Relaxed point defects in NiGaAl (F-43m)

Each is one defect in a periodic cell, named by the atoms that it adds and removes. Nearby atoms may have rearranged, and its site needn't be the most stable one. Unless it was free, the lattice is the bulk crystal's, which may come from another functional.

One Ni vacancy (Al16Ga16Ni15), relaxed in PBEsol:
47
Lattice="-5.6119 5.6119 -5.6119 5.6119 5.6119 -5.6119 5.6119 -5.6119 -5.6119" pbc="T T T"
Al 4.202 4.202 -12.614
Ni 2.775 2.775 -11.227
Ga 1.403 1.403 -9.82
Al 4.222 1.41 -9.813
Ga 6.999 1.411 -9.813
Al 1.41 4.222 -9.813
Ga 4.201 4.201 -9.837
Ga 1.411 6.999 -9.813
Ni 2.775 -0.003 -8.448
Ni 8.448 0.003 -8.448
Ni -0.003 2.775 -8.448
Ni 5.609 2.837 -8.387
Ni 2.837 5.609 -8.387
Ni 0.003 8.448 -8.448
Ga 1.411 -1.411 -6.999
Al 4.202 -1.39 -7.022
Ga 7.023 -1.387 -7.023
Ga -1.411 1.411 -6.999
Al 1.41 1.41 -7.002
Ga 4.201 1.387 -7.023
Al 7.022 1.39 -7.022
Al -1.39 4.202 -7.022
Ga 1.387 4.201 -7.023
Al 4.228 4.228 -6.996
Ga -1.387 7.023 -7.023
Al 1.39 7.022 -7.022
Ni 2.837 -2.837 -5.609
Ni 0 0 -5.612
Ni 5.612 0 -5.612
Ni -2.837 2.837 -5.609
Ni 2.837 2.837 -5.615
Ni 0 5.612 -5.612
Al 4.228 -4.228 -4.228
Al 1.41 -1.41 -4.222
Ga 4.201 -1.387 -4.201
Al -1.41 1.41 -4.222
Ga 1.411 1.411 -4.225
Al 4.202 1.39 -4.202
Al -4.228 4.228 -4.228
Ga -1.387 4.201 -4.201
Al 1.39 4.202 -4.202
Ga 4.209 4.209 -4.209
Ni 2.775 0.003 -2.775
Ni 0.003 2.775 -2.775
Ga 1.403 -1.403 -1.403
Ga -1.403 1.403 -1.403
Al 1.384 1.384 -1.384

One Ga vacancy (Al16Ga15Ni16), relaxed in PBEsol:
47
Lattice="-5.6119 5.6119 -5.6119 5.6119 5.6119 -5.6119 5.6119 -5.6119 -5.6119" pbc="T T T"
Ga 4.231 4.231 -15.409
Ni 5.59 2.796 -14.008
Ni 2.796 5.59 -14.008
Al 4.159 4.159 -12.577
Ga 6.991 4.231 -12.648
Ga 4.231 6.991 -12.648
Ni 0.061 0.061 -11.163
Ni 2.745 2.745 -11.163
Ni 5.59 5.59 -11.213
Al 4.251 1.403 -9.821
Ga 7.015 1.403 -9.821
Al 9.779 1.403 -9.821
Ga 4.187 4.187 -9.797
Al 1.403 4.251 -9.821
Ga 1.403 7.015 -9.821
Al 1.403 9.779 -9.821
Ni 2.745 0.061 -8.478
Ni 0.061 2.745 -8.478
Ni 5.59 -2.784 -8.428
Ni 5.622 2.827 -8.396
Ni -2.784 5.59 -8.428
Ni 2.827 5.622 -8.396
Al 4.159 -1.354 -7.064
Al -1.354 4.159 -7.064
Ga 4.231 -4.185 -6.993
Ga 6.991 -1.425 -6.993
Al 1.403 1.403 -6.973
Ga 4.187 1.426 -7.037
Al 7.015 1.403 -7.015
Ga -4.185 4.231 -6.993
Ga 1.426 4.187 -7.037
Al 4.258 4.258 -6.965
Ga -1.425 6.991 -6.993
Al 1.403 7.015 -7.015
Ni 2.796 -2.784 -5.633
Ni 5.59 0.01 -5.633
Ni -2.784 2.796 -5.633
Ni 2.827 2.827 -5.602
Ni 0.01 5.59 -5.633
Al 1.403 -1.403 -4.209
Ga 4.231 -1.425 -4.232
Al -1.403 1.403 -4.209
Ga 1.403 1.403 -4.209
Al 4.209 1.403 -4.209
Ga -1.425 4.231 -4.232
Al 1.403 4.209 -4.209
Al 1.403 1.403 -1.445

One Al vacancy (Al15Ga16Ni16), relaxed in PBEsol:
47
Lattice="-5.6119 5.6119 -5.6119 5.6119 5.6119 -5.6119 5.6119 -5.6119 -5.6119" pbc="T T T"
Ga 4.209 4.209 -15.391
Al 4.209 4.209 -12.627
Ni 5.606 0.021 -11.202
Ni 2.785 2.785 -11.229
Ni 8.397 2.812 -11.202
Ni 0.021 5.606 -11.202
Ni 2.812 8.397 -11.202
Ga 1.35 1.35 -9.874
Ga 4.209 4.209 -9.862
Al 4.19 1.424 -9.799
Al 9.802 1.382 -9.842
Ga 6.962 1.456 -9.768
Al 1.424 4.19 -9.799
Al 6.993 4.228 -9.799
Ga 1.456 6.962 -9.768
Al 4.228 6.993 -9.799
Al 1.382 9.802 -9.842
Ni 2.785 -0.006 -8.439
Ni 8.397 0.021 -8.412
Ni -0.006 2.785 -8.439
Ni 0.021 8.397 -8.412
Ni 5.532 2.886 -8.338
Ni 2.886 5.532 -8.338
Ga 4.209 -4.167 -7.015
Ga 1.403 -1.403 -7.015
Al 4.209 -1.403 -7.015
Ga 7.015 -1.403 -7.015
Ga -1.403 1.403 -7.015
Al 1.424 1.424 -7.034
Ga 4.209 1.361 -7.015
Al 6.993 1.424 -6.996
Ga -4.167 4.209 -7.015
Al -1.403 4.209 -7.015
Ga 1.361 4.209 -7.015
Ga -1.403 7.015 -7.015
Al 1.424 6.993 -6.996
Ni 2.886 2.886 -5.692
Ni 5.532 5.532 -5.692
Ni 0.021 0.021 -5.618
Ga 1.456 1.456 -4.262
Ga 4.209 -1.403 -4.209
Al 4.228 1.424 -4.23
Ga -1.403 4.209 -4.209
Al 1.424 4.228 -4.23
Ni 2.812 0.021 -2.827
Ni 0.021 2.812 -2.827
Al 1.382 1.382 -1.422
